Relaxed structures: In0.125Ga0.875As/In0.375Al0.4375Ga0.1875P on GaAs(001)

Each layer is strained to the substrate's lattice, and an alloy is one quasirandom cell.

A superlattice of the two layers (Al10As24Ga25In13P24), relaxed in r2SCAN:
96
Lattice="7.9917 0 0 0 7.9917 0 0 0 33.9892" pbc="T T T"
Ga 0.013 4.016 0.663
Ga 3.986 4.016 0.718
In 0.015 7.975 0.716
Ga 3.982 7.975 0.724
As 6.009 4.087 2.076
As 1.987 3.998 2.153
As 5.901 7.897 2.18
As 2.088 0.003 2.255
Ga 2.012 2.022 3.626
In 5.986 2.025 3.623
Ga 2.009 5.974 3.621
Ga 5.981 5.967 3.623
As 0 5.991 5.037
As 0.093 1.999 5.119
As 3.908 2.009 5.138
As 3.994 5.974 5.056
Ga 0.016 4.012 6.492
Ga 3.981 4.009 6.495
Ga 0.015 7.975 6.492
Ga 3.98 7.972 6.495
As 5.995 0 7.904
As 2.009 4.011 7.904
As 5.983 3.997 7.88
As 1.995 7.979 7.927
Ga 2.009 2.016 9.315
Ga 5.981 2.015 9.314
Ga 2.007 5.98 9.316
Ga 5.979 5.978 9.312
As 0.001 2.096 10.699
As 0.009 5.903 10.679
As 3.98 5.995 10.74
As 3.993 1.999 10.761
Ga 0.021 4.014 12.204
Ga 3.981 4.011 12.17
In 0.022 7.984 12.191
Ga 3.975 7.979 12.171
As 5.977 4.085 13.565
As 5.891 7.906 13.63
As 2.1 0.005 13.72
As 2.024 3.996 13.655
Ga 2.048 2.008 15.116
In 5.954 2.013 15.111
Ga 2.039 5.988 15.106
Ga 5.949 5.986 15.091
As 7.982 5.987 16.44
As 0.097 2.005 16.541
As 4.001 6.06 16.575
As 3.907 1.929 16.675
In 0.008 4.021 18.137
In 0.007 7.965 18.12
Al 3.986 7.97 18.114
In 3.987 4.02 18.177
P 2.107 7.96 19.548
P 5.883 7.979 19.548
P 1.987 4.007 19.691
P 6.002 3.995 19.69
Ga 2.025 1.953 20.886
Ga 5.96 1.956 20.924
Al 2.025 6.021 20.924
Al 5.96 6.022 20.936
P 0.02 1.885 22.167
P 0.013 6.106 22.174
P 3.968 1.99 22.272
P 3.974 5.992 22.284
Al 0.039 0.001 23.583
In 0.048 3.991 23.588
Al 3.958 3.989 23.597
Al 3.961 7.99 23.588
P 5.997 0.004 24.789
P 5.889 3.994 24.912
P 2.001 7.988 24.973
P 2.114 3.993 25.093
Ga 2.033 1.956 26.367
In 5.963 1.956 26.367
Al 2.029 6.029 26.372
In 5.958 6.038 26.367
P 0.1 1.992 27.716
P 0.098 5.999 27.72
P 3.898 1.87 27.826
P 3.891 6.13 27.833
In 0.036 3.991 29.244
In 3.963 3.994 29.193
In 0.033 0.005 29.26
Al 3.957 0.01 29.284
P 2.09 0.011 30.743
P 5.899 0.007 30.677
P 5.969 3.997 30.713
P 2.027 3.991 30.778
Ga 5.956 2.005 32.017
Al 2.027 5.994 32.022
Al 5.956 5.994 32.004
Ga 2.03 2.004 32.059
P 0.002 5.919 33.241
P 7.981 2.074 33.291
P 4.002 1.999 33.412
P 3.983 5.997 33.367
